Relaxed crystal structures

AgPt2Se4 (Fd-3m), relaxed in r2SCAN+rVV10:
{"group": "Fd-3m", "origin": 2, "cell": {"a": 10.711}, "sites": [["Ag", "8a", 0.125, 0.125, 0.125], ["Pt", "16d", 0.5, 0.5, 0.5], ["Se", "32e", 0.2646, 0.2646, 0.2646]]}

Ag2Pt3IrSe8 (R-3m), relaxed in r2SCAN+rVV10:
{"group": "R-3m", "cell": {"a": 7.553, "c": 18.449}, "sites": [["Ir", "3a", 0, 0, 0], ["Pt", "9d", 0.5, 0, 0.5], ["Ag", "6c", 0, 0, 0.3758], ["Se", "6c", 0, 0, 0.2355], ["Se", "18h", 0.1456, 0.8544, 0.0869]]}

Ta2Pt3Se8 (Pbam), relaxed in r2SCAN+rVV10:
{"group": "Pbam", "cell": {"a": 10.788, "b": 15.129, "c": 3.565}, "sites": [["Pt", "2a", 0, 0, 0], ["Pt", "4g", 0.1295, 0.2821, 0], ["Ta", "4h", 0.2111, 0.8793, 0.5], ["Se", "4g", 0.0398, 0.8418, 0], ["Se", "4g", 0.2279, 1.0059, 0], ["Se", "4h", 0.05, 0.3807, 0.5], ["Se", "4h", 0.2464, 0.7111, 0.5]]}
